Relaxed structures: I4/mmm K2MgH4(001) on Pm-3m BaSnO3(110)

6 cells of K2MgH4(001) on 4 of BaSnO3(110), with [1-10] along [1-10]; the film is strained by +3.4% and −2.5% in the plane and +0.0% along its normal. The learned potential PET-MAD placed the film on the substrate, for up to three pairs of terminations. DFT then relaxed up to 6 Å on each side of the interface, with the rest of the substrate held and the rest of the film rigid, and the same atoms of each slab alone.

The interface (28 Ba, 72 H, 36 K, 18 Mg, 84 O and 28 Sn atoms), relaxed in r2SCAN+rVV10:
266
Lattice="0 5.8312 0 -16.4931 0 0 0 0 53.76" pbc="T T F"
O -14.431 4.471 7.154
O -10.307 4.471 7.154
O -6.184 4.471 7.154
O -2.061 4.471 7.154
Ba -12.369 5.684 8.163
Ba -8.245 5.684 8.163
Ba -4.122 5.684 8.163
Ba 0.001 5.684 8.163
O -12.369 2.621 8.306
O -8.245 2.621 8.306
O -4.122 2.621 8.306
O 0.001 2.621 8.306
Sn -14.43 2.974 8.404
Sn -10.307 2.974 8.404
Sn -6.183 2.974 8.404
Sn -2.06 2.974 8.404
O -14.431 1.304 9.602
O -10.308 1.304 9.602
O -6.185 1.304 9.602
O -2.061 1.304 9.602
O -14.435 4.23 9.975
O -10.312 4.23 9.975
O -6.188 4.23 9.975
O -2.065 4.23 9.975
O -12.37 0.017 11.234
O -8.247 0.017 11.234
O -4.124 0.017 11.234
O -0.001 0.017 11.234
Sn -14.432 5.826 11.238
Sn -10.309 5.826 11.238
Sn -6.185 5.826 11.238
Sn -2.062 5.826 11.238
Ba -12.372 2.889 11.284
Ba -8.249 2.889 11.284
Ba -4.126 2.889 11.284
Ba -0.003 2.889 11.284
O -14.431 1.458 12.707
O -10.308 1.458 12.707
O -6.185 1.458 12.707
O -2.062 1.458 12.707
O -14.431 4.373 12.707
O -10.308 4.373 12.707
O -6.185 4.373 12.707
O -2.062 4.373 12.707
Ba -12.37 0 14.165
Ba -8.246 0 14.165
Ba -4.123 0 14.165
Ba 0 0 14.165
Sn -14.431 2.916 14.165
O -12.37 2.916 14.165
Sn -10.308 2.916 14.165
O -8.246 2.916 14.165
Sn -6.185 2.916 14.165
O -4.123 2.916 14.165
Sn -2.062 2.916 14.165
O 0 2.916 14.165
O -14.431 1.458 15.622
O -10.308 1.458 15.622
O -6.185 1.458 15.622
O -2.062 1.458 15.622
O -14.431 4.373 15.622
O -10.308 4.373 15.622
O -6.185 4.373 15.622
O -2.062 4.373 15.622
Sn -14.431 0 17.08
O -12.37 0 17.08
Sn -10.308 0 17.08
O -8.246 0 17.08
Sn -6.185 0 17.08
O -4.123 0 17.08
Sn -2.062 0 17.08
O 0 0 17.08
Ba -12.37 2.916 17.08
Ba -8.246 2.916 17.08
Ba -4.123 2.916 17.08
Ba 0 2.916 17.08
O -14.431 1.458 18.538
O -10.308 1.458 18.538
O -6.185 1.458 18.538
O -2.062 1.458 18.538
O -14.431 4.373 18.538
O -10.308 4.373 18.538
O -6.185 4.373 18.538
O -2.062 4.373 18.538
Ba -12.37 0 19.996
Ba -8.246 0 19.996
Ba -4.123 0 19.996
Ba 0 0 19.996
Sn -14.431 2.916 19.996
O -12.37 2.916 19.996
Sn -10.308 2.916 19.996
O -8.246 2.916 19.996
Sn -6.185 2.916 19.996
O -4.123 2.916 19.996
Sn -2.062 2.916 19.996
O 0 2.916 19.996
O -14.431 1.458 21.453
O -10.308 1.458 21.453
O -6.185 1.458 21.453
O -2.062 1.458 21.453
O -14.431 4.373 21.453
O -10.308 4.373 21.453
O -6.185 4.373 21.453
O -2.062 4.373 21.453
Ba -12.368 2.892 22.844
O -12.369 0.022 22.935
O -8.233 0.009 22.916
O -4.124 0.028 22.924
O -0.014 0.009 22.919
Ba -8.217 2.892 22.892
Ba -4.125 2.896 22.901
Ba -0.029 2.892 22.89
Sn -14.45 5.828 22.9
Sn -10.288 5.828 22.902
Sn -6.177 5.83 22.947
Sn -2.071 5.83 22.945
O -6.173 4.238 24.218
O -2.074 4.24 24.218
O -14.433 4.271 24.204
O -10.306 4.271 24.206
O -14.484 1.312 24.508
O -10.252 1.314 24.511
O -6.179 1.352 24.57
O -2.071 1.351 24.568
O -12.37 2.592 25.658
Sn -14.405 2.954 25.721
Sn -10.336 2.956 25.724
Sn -6.205 3.003 25.819
Sn -2.041 3.002 25.814
Ba -12.372 5.697 25.785
O -16.471 2.688 25.876
O -8.27 2.691 25.894
O -4.122 2.693 26.036
Ba -16.419 5.723 26.029
Ba -8.321 5.726 26.045
Ba -4.121 5.763 26.087
O -14.326 4.37 27.046
O -10.418 4.375 27.047
O -6.217 4.541 27.025
O -2.025 4.534 27.028
K -4.091 2.998 29.06
H -4.094 0.043 29.204
H -15.231 0.096 29.213
H -9.44 0.093 29.203
H -12.337 2.505 29.246
K -15.143 2.902 29.229
K -9.53 2.906 29.216
K -12.334 5.426 29.235
H -6.787 2.5 29.256
H -1.393 2.502 29.262
K -6.758 5.589 29.402
K -1.426 5.584 29.4
H -10.944 4.203 31.149
Mg -12.336 2.663 31.196
H -16.484 4.206 31.202
H -13.727 4.203 31.153
H -8.19 4.205 31.198
H -5.442 4.198 31.207
H -2.741 4.199 31.208
Mg -15.11 5.719 31.225
Mg -9.562 5.719 31.222
H -16.483 1.296 31.338
H -13.722 1.265 31.285
H -10.951 1.262 31.281
H -8.191 1.296 31.333
H -5.464 1.266 31.343
H -2.719 1.266 31.343
Mg -6.81 2.697 31.251
Mg -1.372 2.696 31.253
Mg -4.091 5.713 31.272
K -15.086 2.768 33.166
H -12.335 2.761 33.193
K -9.587 2.767 33.164
H -6.829 2.783 33.247
K -4.091 2.764 33.191
H -1.354 2.783 33.248
H -15.084 5.625 33.228
K -12.336 5.625 33.155
H -9.589 5.625 33.226
K -6.842 5.639 33.211
K -1.34 5.639 33.211
H -4.092 5.624 33.264
H -15.086 2.743 35.963
K -12.337 2.743 36.012
H -9.588 2.743 35.963
K -6.839 2.743 36.012
H -4.09 2.743 35.963
K -1.342 2.743 36.012
K -15.086 5.659 36.012
H -12.337 5.659 35.963
K -9.588 5.659 36.012
H -6.839 5.659 35.963
K -4.09 5.659 36.012
H -1.342 5.659 35.963
H -16.46 1.286 37.962
H -13.711 1.286 37.962
H -10.963 1.286 37.962
H -8.214 1.286 37.962
H -5.465 1.286 37.962
H -2.716 1.286 37.962
Mg -15.086 2.743 37.962
Mg -9.588 2.743 37.962
Mg -4.09 2.743 37.962
H -16.46 4.201 37.962
H -13.711 4.201 37.962
H -10.963 4.201 37.962
H -8.214 4.201 37.962
H -5.465 4.201 37.962
H -2.716 4.201 37.962
Mg -12.337 5.659 37.962
Mg -6.839 5.659 37.962
Mg -1.342 5.659 37.962
K -12.337 2.743 39.911
K -6.839 2.743 39.911
K -1.342 2.743 39.911
K -15.086 5.659 39.911
K -9.588 5.659 39.911
K -4.09 5.659 39.911
H -15.086 2.743 39.96
H -9.588 2.743 39.96
H -4.09 2.743 39.96
H -12.337 5.659 39.96
H -6.839 5.659 39.96
H -1.342 5.659 39.96
K -15.09 2.74 42.724
H -12.338 2.745 42.657
K -9.592 2.74 42.724
H -6.841 2.745 42.657
K -4.095 2.74 42.724
H -1.343 2.745 42.657
H -15.087 5.661 42.657
K -12.341 5.655 42.724
H -9.59 5.661 42.657
K -6.843 5.655 42.724
H -4.092 5.661 42.657
K -1.346 5.655 42.724
H -16.461 1.288 44.635
H -13.712 1.282 44.632
H -10.963 1.288 44.635
H -8.214 1.282 44.632
H -5.466 1.288 44.635
H -2.717 1.282 44.632
Mg -12.34 2.74 44.648
Mg -6.842 2.74 44.648
Mg -1.344 2.74 44.648
H -16.461 4.197 44.632
H -13.712 4.203 44.635
H -10.963 4.197 44.632
H -8.214 4.203 44.635
H -5.465 4.197 44.632
H -2.717 4.203 44.635
Mg -15.089 5.656 44.648
Mg -9.591 5.656 44.648
Mg -4.093 5.656 44.648
K -15.09 2.738 46.583
H -12.342 2.738 46.625
K -9.592 2.738 46.583
H -6.845 2.738 46.625
K -4.094 2.738 46.583
H -1.347 2.738 46.625
H -15.091 5.654 46.625
K -12.341 5.653 46.583
H -9.594 5.654 46.625
K -6.843 5.653 46.583
H -4.096 5.654 46.625
K -1.345 5.653 46.583

The strained slab of I4/mmm K2MgH4(001) alone (72 H, 36 K and 18 Mg atoms), relaxed in r2SCAN+rVV10:
126
Lattice="0 5.8312 0 -16.4931 0 0 0 0 30.72" pbc="T T F"
K -4.092 2.749 6.726
H -1.344 2.749 6.676
K -15.088 2.751 6.726
H -12.339 2.751 6.674
K -9.59 2.75 6.726
H -6.841 2.75 6.675
H -15.088 5.665 6.674
K -12.339 5.667 6.725
H -9.59 5.666 6.674
K -6.841 5.668 6.725
H -4.092 5.665 6.675
K -1.343 5.665 6.727
H -16.462 1.293 8.668
H -13.713 1.293 8.668
H -10.964 1.294 8.667
H -8.215 1.294 8.668
H -5.466 1.294 8.668
H -2.717 1.292 8.669
Mg -1.343 2.75 8.665
Mg -12.339 2.751 8.664
Mg -6.841 2.752 8.664
H -16.462 4.208 8.669
H -13.713 4.209 8.668
H -10.964 4.209 8.668
H -8.215 4.21 8.667
H -5.466 4.209 8.668
H -2.717 4.207 8.669
Mg -15.087 5.666 8.664
Mg -9.59 5.667 8.664
Mg -4.092 5.665 8.665
K -4.092 2.748 10.603
K -15.087 2.752 10.603
K -9.59 2.751 10.601
K -12.338 5.667 10.603
K -6.841 5.67 10.603
K -1.342 5.667 10.603
H -12.338 2.752 10.656
H -6.841 2.752 10.656
H -1.342 2.75 10.657
H -15.087 5.667 10.657
H -9.589 5.668 10.656
H -4.092 5.667 10.657
H -15.085 2.75 13.355
K -12.336 2.75 13.405
H -9.587 2.75 13.355
K -6.838 2.75 13.405
H -4.089 2.75 13.355
K -1.34 2.75 13.405
K -15.085 5.666 13.405
H -12.336 5.666 13.355
K -9.587 5.666 13.405
H -6.838 5.666 13.355
K -4.089 5.666 13.405
H -1.34 5.666 13.355
H -16.459 1.292 15.354
H -13.71 1.292 15.354
H -10.961 1.292 15.354
H -8.213 1.292 15.354
H -5.464 1.292 15.354
H -2.715 1.292 15.354
Mg -15.085 2.75 15.354
Mg -9.587 2.75 15.354
Mg -4.089 2.75 15.354
H -16.459 4.208 15.354
H -13.71 4.208 15.354
H -10.961 4.208 15.354
H -8.213 4.208 15.354
H -5.464 4.208 15.354
H -2.715 4.208 15.354
Mg -12.336 5.666 15.354
Mg -6.838 5.666 15.354
Mg -1.34 5.666 15.354
K -12.336 2.75 17.303
K -6.838 2.75 17.303
K -1.34 2.75 17.303
K -15.085 5.666 17.303
K -9.587 5.666 17.303
K -4.089 5.666 17.303
H -15.085 2.75 17.352
H -9.587 2.75 17.352
H -4.089 2.75 17.352
H -12.336 5.666 17.352
H -6.838 5.666 17.352
H -1.34 5.666 17.352
H -12.337 2.752 20.049
H -6.84 2.752 20.049
H -1.342 2.752 20.049
H -15.086 5.668 20.049
H -9.588 5.668 20.049
H -4.091 5.668 20.049
K -15.089 2.747 20.116
K -9.591 2.747 20.116
K -4.093 2.747 20.116
K -12.34 5.662 20.116
K -6.842 5.662 20.116
K -1.344 5.662 20.116
H -16.46 1.294 22.027
H -13.711 1.289 22.024
H -10.962 1.294 22.027
H -8.213 1.289 22.024
H -5.464 1.294 22.027
H -2.715 1.289 22.024
Mg -12.339 2.747 22.04
Mg -6.841 2.747 22.04
Mg -1.343 2.747 22.04
H -16.459 4.204 22.024
H -13.711 4.21 22.027
H -10.962 4.204 22.024
H -8.213 4.21 22.027
H -5.464 4.204 22.024
H -2.715 4.21 22.027
Mg -15.087 5.663 22.04
Mg -9.59 5.663 22.04
Mg -4.092 5.663 22.04
K -15.088 2.745 23.975
H -12.341 2.745 24.017
K -9.591 2.745 23.975
H -6.843 2.745 24.017
K -4.093 2.745 23.975
H -1.346 2.745 24.017
H -15.09 5.661 24.017
K -12.34 5.66 23.975
H -9.592 5.661 24.017
K -6.842 5.66 23.975
H -4.095 5.661 24.017
K -1.344 5.66 23.975
